Relaxed crystal structures

Sr2PtAg (Amm2), relaxed in PBE:
{"group": "Amm2", "cell": {"a": 4.669, "b": 4.33, "c": 11.515}, "sites": [["Sr", "2a", 0, 0, 0.138], ["Pt", "2a", 0, 0, 0.424], ["Sr", "2b", 0.5, 0, 0.8595], ["Ag", "2b", 0.5, 0, 0.5678]]}

BaSrPtAg (Pmmn), relaxed in PBE:
{"group": "Pmmn", "origin": 1, "cell": {"a": 4.869, "b": 4.393, "c": 11.848}, "sites": [["Ba", "2b", 0, 0.5, 0.8686], ["Ag", "2b", 0, 0.5, 0.1998], ["Pt", "2a", 0, 0, 0.6684], ["Sr", "2a", 0, 0, 0.4048]]}

BaSrIrAg (Pmmn), relaxed in PBE:
{"group": "Pmmn", "origin": 1, "cell": {"a": 4.88, "b": 4.467, "c": 11.398}, "sites": [["Ba", "2b", 0, 0.5, 0.8652], ["Ag", "2b", 0, 0.5, 0.2078], ["Ir", "2a", 0, 0, 0.6817], ["Sr", "2a", 0, 0, 0.4109]]}

SrAgSn (Pnma), relaxed in PBE:
{"group": "Pnma", "cell": {"a": 7.995, "b": 4.928, "c": 8.453}, "sites": [["Sr", "4c", -0.0048, 0.25, 0.7036], ["Ag", "4c", 0.1904, 0.25, 0.0835], ["Sn", "4c", 0.3066, 0.25, 0.4111]]}

CsSr4Pt2Ag2 (Immm), relaxed in PBE:
{"group": "Immm", "cell": {"a": 4.749, "b": 4.324, "c": 31.516}, "sites": [["Cs", "2a", 0, 0, 0], ["Sr", "4i", 0, 0, 0.3856], ["Ag", "4i", 0, 0, 0.1344], ["Pt", "4j", 0.5, 0, 0.1856], ["Sr", "4j", 0.5, 0, 0.2866]]}

BaSrAgSi (Pmmn), relaxed in PBE:
{"group": "Pmmn", "origin": 1, "cell": {"a": 4.64, "b": 4.871, "c": 11.652}, "sites": [["Ba", "2b", 0, 0.5, 0.879], ["Ag", "2b", 0, 0.5, 0.2184], ["Si", "2a", 0, 0, 0.6819], ["Sr", "2a", 0, 0, 0.4032]]}
